Relaxed structures: Fm-3m SrCl2(111) on P3221 SiO2(01-11)

5 cells of SrCl2(111) on 3 of SiO2(01-11), with [10-1] along [2-1-10]; the film is strained by −1.0% and −3.7% in the plane and +3.3% along its normal. The learned potential PET-MAD placed the film on the substrate, for up to three pairs of terminations. DFT then relaxed up to 6 Å on each side of the interface, with the rest of the substrate held and the rest of the film rigid, and the same atoms of each slab alone.

The interface (50 Cl, 108 O, 54 Si and 25 Sr atoms), relaxed in r2SCAN+rVV10:
237
Lattice="4.874 0 0 -2.437 20.5212 0 0 0 53.76" pbc="T T F"
O 3.545 5.478 7.081
O 1.108 12.318 7.081
O -1.329 19.159 7.081
O 1.809 3.472 7.88
O -0.628 10.313 7.88
O 1.808 17.153 7.88
Si 2.731 4.816 8.195
Si 0.294 11.656 8.195
Si -2.143 18.496 8.195
O -0.113 1.616 8.345
O 2.324 8.456 8.345
O -0.113 15.297 8.345
Si 1.31 2.265 8.765
Si 3.747 9.106 8.765
Si 1.31 15.946 8.765
O 2.303 0.99 8.894
O -0.134 7.83 8.894
O 2.303 14.671 8.894
O 1.646 5.864 8.984
O -0.791 12.705 8.984
O 1.646 19.545 8.984
Si 3.807 0.562 9.051
Si 1.37 7.403 9.051
Si -1.067 14.243 9.051
O 3.58 4.306 9.553
O 1.143 11.146 9.553
O -1.294 17.987 9.553
O 1.1 2.708 10.326
O 3.537 9.549 10.326
O 1.1 16.389 10.326
O 4.152 0.84 10.996
O 1.715 7.68 10.996
O -0.722 14.52 10.996
Si 3.594 4.703 11.084
Si 1.157 11.543 11.084
Si -1.28 18.384 11.084
O -0.288 5.973 11.368
O 2.149 12.813 11.368
O -0.288 19.654 11.368
Si 0.173 2.236 11.518
Si 2.61 9.077 11.518
Si 0.173 15.917 11.518
O 2.179 5.136 11.719
O -0.258 11.977 11.719
O 2.179 18.817 11.719
O 4.017 3.386 11.947
Si 1.16 6.329 11.938
O 1.58 10.226 11.947
Si -1.277 13.17 11.938
O -0.857 17.067 11.947
Si 1.16 20.01 11.938
O 1.107 1.922 12.774
O 3.544 8.762 12.774
O 1.107 15.603 12.774
O 1.107 6.646 13.514
O -1.33 13.487 13.514
O 1.107 20.327 13.514
Si 1.132 2.183 14.369
Si 3.569 9.024 14.369
Si 1.132 15.864 14.369
O 4.112 5.115 14.518
O 1.675 11.955 14.518
O -0.762 18.796 14.518
O 2.092 3.445 14.69
O -0.345 10.285 14.69
O 2.092 17.125 14.69
Si 0.173 6.402 14.805
Si 2.61 13.243 14.805
Si 0.173 20.083 14.805
O 4.529 2.519 14.92
O 2.092 9.36 14.92
O -0.345 16.2 14.92
O 1.675 0.849 15.092
O -0.762 7.689 15.092
O 1.675 14.53 15.092
Si 3.569 3.78 15.24
Si 1.132 10.621 15.24
Si -1.305 17.461 15.24
O 1.107 6.158 16.095
O -1.33 12.998 16.095
O 1.107 19.839 16.095
O 3.544 4.042 16.836
O 1.107 10.882 16.836
O -1.33 17.723 16.836
Si 1.132 6.419 17.691
Si -1.305 13.259 17.691
Si 1.132 20.1 17.691
O 1.675 2.51 17.839
O -0.762 9.351 17.839
O 1.675 16.191 17.839
O 4.529 0.84 18.011
O 2.092 7.68 18.011
O -0.345 14.521 18.011
Si 2.61 3.797 18.126
Si 0.173 10.638 18.126
Si 2.61 17.478 18.126
O -0.345 6.755 18.241
O 2.092 13.595 18.241
O -0.345 20.436 18.241
O 1.675 5.085 18.414
O -0.762 11.925 18.414
O 1.675 18.765 18.414
Si 1.132 1.176 18.562
Si 3.569 8.016 18.562
Si 1.132 14.857 18.562
O 3.544 3.553 19.417
O 1.107 10.394 19.417
O -1.33 17.234 19.417
O 1.107 1.437 20.157
O 3.544 8.277 20.157
O 1.107 15.118 20.157
Si 3.611 3.809 21.023
Si 1.097 10.654 21.016
O -0.867 13.587 20.992
Si -1.288 17.504 21.012
O 1.695 6.726 21.15
O 2.058 11.906 21.331
O -0.313 18.749 21.348
O 1.729 20.415 21.338
O -0.29 5.054 21.358
Si 2.595 8.034 21.441
Si 0.093 14.829 21.366
Si 0.241 1.189 21.492
O 2.146 4.145 21.612
O -0.374 11.021 21.575
O 2.109 17.815 21.558
O 1.632 9.305 21.728
O -0.764 16.151 21.73
O 4.169 2.479 21.763
Si -1.346 12.295 21.847
Si 1.178 5.409 21.932
Si 1.15 19.046 21.978
O 1.296 0.995 22.707
O 3.515 7.802 22.744
O 0.966 14.429 22.652
O -1.345 12.711 23.411
O 1.184 5.731 23.514
O 1.098 19.158 23.58
Si 0.975 14.831 24.201
Si 1.343 1.167 24.309
Si 3.636 8.09 24.325
O 1.768 11.102 24.293
O 1.912 16.146 24.335
O -1.038 17.886 24.437
O 4.223 4.237 24.52
O -0.252 9.371 24.514
O 2.272 2.447 24.717
O -0.49 15.254 24.747
O -0.159 1.554 24.783
Si 2.671 12.407 24.767
Si 0.353 5.513 24.905
O 2.198 8.542 24.945
Si -1.526 16.468 24.933
Si 0.161 18.938 24.9
Si 1.201 9.801 25.005
Si 3.784 2.82 25.066
O -0.659 6.801 25.079
O 1.584 13.623 25.051
O -0.612 20.377 25.072
O -1.394 12.238 26.097
O 1.198 5.25 26.202
O 0.848 18.365 26.185
Cl 0.917 10.493 26.977
Cl -1.833 16.334 27.05
Cl 3.996 3.007 27.17
Cl 2.779 7.943 28.011
Sr 2.96 13.128 28.136
Cl 2.556 0.057 28.159
Sr 2.337 5.203 28.218
Sr 0.468 17.742 28.386
Cl 0.515 14.553 28.963
Sr 0.124 1.016 29.219
Sr 0.309 8.852 29.224
Cl 0.112 6.03 29.833
Cl 2.833 10.732 29.908
Cl -2.104 18.668 29.862
Cl 2.438 2.763 30.048
Cl 2.698 13.498 31.901
Cl 0.27 17.442 31.921
Cl 0.279 9.268 32.034
Cl 0.191 1.055 32.055
Cl 2.668 5.278 32.175
Sr 2.679 2.455 33.082
Sr 0.242 6.559 33.082
Sr 2.679 10.664 33.082
Sr 0.242 14.768 33.082
Sr -2.195 18.872 33.082
Cl 0.242 3.805 34.15
Cl 2.679 7.909 34.15
Cl 0.242 12.013 34.15
Cl 2.679 16.118 34.15
Cl 0.242 20.222 34.15
Cl 2.68 2.473 36.166
Cl 0.243 6.577 36.166
Cl 2.68 10.681 36.166
Cl 0.243 14.785 36.166
Cl -2.194 18.89 36.166
Sr 0.242 3.823 37.234
Sr 2.679 7.928 37.234
Sr 0.242 12.032 37.234
Sr 2.679 16.136 37.234
Sr 0.242 20.24 37.234
Cl 0.242 1.069 38.302
Cl 2.679 5.173 38.302
Cl 0.242 9.277 38.302
Cl 2.679 13.382 38.302
Cl 0.242 17.486 38.302
Cl 0.243 3.841 40.318
Cl 2.68 7.945 40.318
Cl 0.243 12.049 40.318
Cl 2.68 16.153 40.318
Cl 0.243 20.258 40.318
Sr 0.242 1.087 41.387
Sr 2.679 5.191 41.387
Sr 0.242 9.296 41.387
Sr 2.679 13.4 41.387
Sr 0.242 17.504 41.387
Cl 2.681 2.445 42.454
Cl 0.244 6.549 42.454
Cl 2.681 10.653 42.454
Cl 0.244 14.758 42.454
Cl -2.193 18.862 42.454
Cl 0.221 1.137 44.447
Cl 2.658 5.242 44.447
Cl 0.221 9.346 44.447
Cl 2.658 13.45 44.447
Cl 0.221 17.554 44.447
Sr 2.658 2.488 45.514
Sr 0.221 6.592 45.514
Sr 2.658 10.696 45.514
Sr 0.221 14.801 45.514
Sr -2.216 18.905 45.514
Cl 0.225 3.852 46.679
Cl 2.662 7.956 46.679
Cl 0.225 12.061 46.679
Cl 2.662 16.165 46.679
Cl 0.225 20.269 46.679

The strained slab of Fm-3m SrCl2(111) alone (50 Cl and 25 Sr atoms), relaxed in r2SCAN+rVV10:
75
Lattice="4.874 0 0 -2.437 20.5212 0 0 0 32" pbc="T T F"
Cl 0.244 3.793 6.551
Cl 2.68 7.899 6.561
Cl 0.242 12.002 6.557
Cl 2.681 16.107 6.553
Cl 0.243 20.207 6.551
Sr 0.242 1.052 7.723
Sr 2.678 5.156 7.726
Sr 0.241 9.263 7.734
Sr 2.679 13.368 7.725
Sr 0.241 17.471 7.726
Cl 2.68 2.403 8.792
Cl 0.242 6.506 8.795
Cl 2.68 10.617 8.798
Cl 0.243 14.719 8.795
Cl -2.194 18.823 8.795
Cl 0.246 1.097 10.788
Cl 2.682 5.2 10.787
Cl 0.245 9.303 10.784
Cl 2.682 13.41 10.787
Cl 0.245 17.513 10.786
Sr 2.682 2.455 11.852
Sr 0.245 6.559 11.852
Sr 2.682 10.663 11.852
Sr 0.245 14.767 11.852
Sr -2.192 18.872 11.852
Cl 0.244 3.804 12.92
Cl 2.681 7.909 12.92
Cl 0.244 12.013 12.92
Cl 2.681 16.117 12.92
Cl 0.244 20.221 12.92
Cl 2.683 2.472 14.936
Cl 0.246 6.576 14.936
Cl 2.683 10.681 14.936
Cl 0.246 14.785 14.936
Cl -2.191 18.889 14.936
Sr 0.245 3.823 16.004
Sr 2.682 7.927 16.004
Sr 0.245 12.031 16.004
Sr 2.682 16.135 16.004
Sr 0.245 20.24 16.004
Cl 0.244 1.068 17.073
Cl 2.681 5.172 17.073
Cl 0.244 9.277 17.073
Cl 2.681 13.381 17.073
Cl 0.244 17.485 17.073
Cl 0.246 3.84 19.088
Cl 2.683 7.944 19.088
Cl 0.246 12.049 19.088
Cl 2.683 16.153 19.088
Cl 0.246 20.257 19.088
Sr 0.245 1.087 20.157
Sr 2.682 5.191 20.157
Sr 0.245 9.295 20.157
Sr 2.682 13.399 20.157
Sr 0.245 17.503 20.157
Cl 2.683 2.444 21.224
Cl 0.246 6.548 21.224
Cl 2.683 10.653 21.224
Cl 0.246 14.757 21.224
Cl -2.191 18.861 21.224
Cl 0.223 1.137 23.217
Cl 2.66 5.241 23.217
Cl 0.223 9.345 23.217
Cl 2.66 13.449 23.217
Cl 0.223 17.554 23.217
Sr 2.661 2.487 24.284
Sr 0.224 6.592 24.284
Sr 2.661 10.696 24.284
Sr 0.224 14.8 24.284
Sr -2.213 18.904 24.284
Cl 0.227 3.852 25.449
Cl 2.664 7.956 25.449
Cl 0.227 12.06 25.449
Cl 2.664 16.164 25.449
Cl 0.227 20.268 25.449
